Triclinic CdAuF5 from first principles

This crystal was built from CaAuF5 (P-1; itself a constructed crystal) by replacing Ca by Cd.

How was it computed?
Our DFT code relaxed the cell in PBEsol, with our DFT code's soft PAW datasets, plane waves to 420 eV, Gaussian smearing of 0.02 eV. A copy was also relaxed with the hybrid HSE06 (our DFT code) and the machine-learned potential SevenNet-0.

Computing times, on virtual CPUs of a shared AMD EPYC server
Method | k-points | One run
PBEsol (our DFT code) | 6×5×4 | 26 s on 1 CPU
r2SCAN (our DFT code) | 6×5×4 | 17 s on 1 CPU
MVS (VASP) | 6×5×4 | not given
HSE06 (our DFT code) | 4×3×3 | 48 s on 1 CPU
HSE06 (VASP) | 4×3×3 | not given
SevenNet-0 | n/a | under 1 s on 1 CPU
One run is the wall time to compute the 7-atom cell from scratch, at fixed geometry with those k-points, plus any analysis of its bands, orbitals and charges, which differs between methods. Semilocal runs correct the energies, forces and stresses of HSE06 (our DFT code) and HSE06 (VASP) for a coarse k-mesh, and a single run's time leaves them out.

The HSE06 k-mesh is coarse, which can put its gap about 0.05 eV off.

What does the calculation predict?
Property | Method and value
Band gap (eV) | PBEsol gives 2.08, HSE06 gives 4.20
Formation energy (eV/atom) | PBEsol gives −1.513, HSE06 gives −1.624, SevenNet-0 gives −1.502
Volume per atom (Å³) | PBEsol gives 16.54, HSE06 gives 17.53, SevenNet-0 gives 17.63
Mean static permittivity | PBEsol gives 6.2

In PBEsol the gap is indirect; the valence edge is mainly F p and Au d; the conduction edge is mainly Au d and F p. Local-orbital WC in the program SIESTA has no result, as its relaxation didn't settle in 14 steps. Local-orbital optB88-vdW in the program CP2K has no result, as its relaxation didn't settle in 14 steps.

What is known of its stability?
At 0 K, PBEsol finds no imaginary vibration at the zone centre.

Where are the atoms?
The crystal is triclinic (P-1). Its primitive cell in JSON:
{"lattice_angstrom": [[4.177, 0.1065, -0.09], [-1.633, 4.7951, 0.0032], [-0.932, -0.6154, 5.7559]], "species": ["F", "F", "F", "F", "F", "Cd", "Au"], "fractional": [[0.5, 0.0, 0.0], [0.1186, 0.3906, 0.8064], [0.8814, 0.6094, 0.1936], [0.2019, 0.2467, 0.3683], [0.7981, 0.7533, 0.6317], [0.0, 0.0, 0.0], [0.0, 0.5, 0.5]]}